Relaxed structures: Pm-3m KMgF3(110) on P-62m CaP(10-10)

2 cells of KMgF3(110) on 1 of CaP(10-10), with [1-10] along [0001]; the film is strained by +2.1% and −3.5% in the plane and +0.5% along its normal. The learned potential PET-MAD placed the film on the substrate, for up to three pairs of terminations. DFT then relaxed up to 6 Å on each side of the interface, with the rest of the substrate held and the rest of the film rigid, and the same atoms of each slab alone.

The interface (24 Ca, 42 F, 14 K, 14 Mg and 24 P atoms), relaxed in r2SCAN+rVV10:
118
Lattice="5.7042 0 0 0 7.626 0 0 0 60.48" pbc="T T F"
Ca 2.852 5.466 7.622
P 1.105 7.566 7.656
P 4.591 7.575 7.655
Ca 0.001 2.434 7.897
P 1.726 3.79 9.742
P 3.979 3.786 9.739
Ca 2.852 1.046 9.789
Ca 5.702 6.144 9.858
Ca 0 2.622 11.852
P 1.147 0 12.002
P 4.557 0 12.002
Ca 2.852 5.176 12.161
Ca 2.852 1.363 14.044
P 1.147 3.813 14.203
P 4.557 3.813 14.203
Ca 0 6.451 14.37
P 1.734 0 16.405
P 3.97 0 16.405
Ca 0 2.349 16.405
Ca 2.852 4.9 16.405
Ca 0 6.451 18.439
P 1.147 3.813 18.606
P 4.557 3.813 18.606
Ca 2.852 1.363 18.766
Ca 2.852 5.176 20.648
P 1.147 0 20.807
P 4.557 0 20.807
Ca 0 2.638 20.974
Ca 2.852 1.087 23.009
P 1.734 3.813 23.009
P 3.97 3.813 23.009
Ca 0 6.162 23.009
Ca 0 2.638 25.044
P 1.147 0 25.21
P 4.557 0 25.21
Ca 2.852 5.176 25.37
Ca 2.825 1.312 27.255
P 1.125 3.747 27.448
P 4.521 3.747 27.44
Ca 5.674 6.371 27.54
P 1.672 7.497 29.553
P 3.923 7.495 29.55
Ca 5.648 2.264 29.667
Ca 2.795 4.756 29.714
Ca 5.626 6.269 31.574
Ca 2.774 1.158 31.868
P 1.074 3.602 31.977
P 4.462 3.597 31.97
F 1.347 7.284 33.06
F 4.146 7.263 33.067
F 2.743 1.513 34.291
Mg 2.725 3.468 34.255
K 5.586 1.502 34.382
Mg 2.732 7.19 34.495
F 2.726 5.318 34.634
K 5.573 5.32 34.596
F 1.281 3.35 35.764
F 4.159 3.353 35.764
F 1.293 7.266 35.87
F 4.149 7.265 35.876
K 2.715 1.514 37.236
Mg 5.567 3.378 37.221
F 5.568 5.294 37.235
F 5.568 1.488 37.294
K 2.713 5.271 37.269
Mg 5.569 7.215 37.281
F 1.289 3.393 38.643
F 4.134 3.393 38.641
F 1.287 7.188 38.671
F 4.138 7.188 38.67
F 2.711 1.476 40.072
K 5.563 1.476 40.072
Mg 2.711 3.382 40.072
F 2.711 5.289 40.072
K 5.563 5.289 40.072
Mg 2.711 7.195 40.072
F 1.285 3.382 41.476
F 4.137 3.382 41.476
F 1.285 7.195 41.476
F 4.137 7.195 41.476
K 2.711 1.476 42.879
F 5.563 1.476 42.879
Mg 5.563 3.382 42.879
K 2.711 5.289 42.879
F 5.563 5.289 42.879
Mg 5.563 7.195 42.879
F 1.285 3.382 44.282
F 4.137 3.382 44.282
F 1.285 7.195 44.282
F 4.137 7.195 44.282
F 2.711 1.476 45.686
K 5.563 1.476 45.686
Mg 2.711 3.382 45.686
F 2.711 5.289 45.686
K 5.563 5.289 45.686
Mg 2.711 7.195 45.686
F 1.285 3.382 47.089
F 4.137 3.382 47.089
F 1.285 7.195 47.089
F 4.137 7.195 47.089
K 2.67 1.475 48.483
F 5.572 1.476 48.507
Mg 5.559 3.383 48.51
K 2.67 5.287 48.483
F 5.572 5.289 48.507
Mg 5.559 7.196 48.51
F 4.054 3.383 49.805
F 4.054 7.196 49.805
F 1.214 3.383 50.008
F 1.214 7.197 50.008
Mg 2.788 3.384 51.264
Mg 2.788 7.197 51.264
F 2.416 1.477 51.445
F 2.416 5.29 51.445
K 5.465 1.48 51.483
K 5.465 5.293 51.483
F 4.182 3.385 52.512
F 4.182 7.198 52.512

The strained slab of Pm-3m KMgF3(110) alone (42 F, 14 K and 14 Mg atoms), relaxed in r2SCAN+rVV10:
70
Lattice="5.7042 0 0 0 7.626 0 0 0 33.6" pbc="T T F"
F 3.959 2.928 7.172
F 3.959 6.742 7.172
K 5.247 1.022 8.168
K 5.248 4.835 8.164
F 2.222 1.022 8.261
F 2.222 4.835 8.258
Mg 2.57 2.929 8.417
Mg 2.57 6.741 8.417
F 0.98 2.929 9.649
F 0.98 6.741 9.649
F 3.822 2.929 9.885
F 3.822 6.74 9.885
K 2.452 1.021 11.195
F 5.351 1.021 11.165
Mg 5.336 2.928 11.158
K 2.452 4.834 11.195
F 5.352 4.834 11.168
Mg 5.336 6.74 11.158
F 1.08 2.927 12.557
F 3.935 2.927 12.608
F 1.08 6.741 12.557
F 3.935 6.74 12.608
F 2.492 1.02 13.993
K 5.344 1.02 13.993
Mg 2.492 2.927 13.993
F 2.492 4.833 13.993
K 5.344 4.833 13.993
Mg 2.492 6.74 13.993
F 1.066 2.927 15.396
F 3.918 2.927 15.396
F 1.066 6.74 15.396
F 3.918 6.74 15.396
K 2.492 1.02 16.799
F 5.344 1.02 16.799
Mg 5.344 2.927 16.799
K 2.492 4.833 16.799
F 5.344 4.833 16.799
Mg 5.344 6.74 16.799
F 1.066 2.927 18.203
F 3.918 2.927 18.203
F 1.066 6.74 18.203
F 3.918 6.74 18.203
F 2.492 1.02 19.606
K 5.344 1.02 19.606
Mg 2.492 2.927 19.606
F 2.492 4.833 19.606
K 5.344 4.833 19.606
Mg 2.492 6.74 19.606
F 1.066 2.927 21.009
F 3.918 2.927 21.009
F 1.066 6.74 21.009
F 3.918 6.74 21.009
K 2.451 1.019 22.403
F 5.353 1.02 22.427
Mg 5.34 2.927 22.431
K 2.451 4.832 22.403
F 5.353 4.833 22.427
Mg 5.34 6.74 22.431
F 3.835 2.927 23.726
F 3.835 6.74 23.726
F 0.995 2.928 23.929
F 0.995 6.741 23.929
Mg 2.568 2.928 25.184
Mg 2.568 6.741 25.184
F 2.196 1.021 25.365
K 5.245 1.024 25.403
F 2.196 4.834 25.365
K 5.245 4.837 25.403
F 3.963 2.929 26.433
F 3.963 6.742 26.433
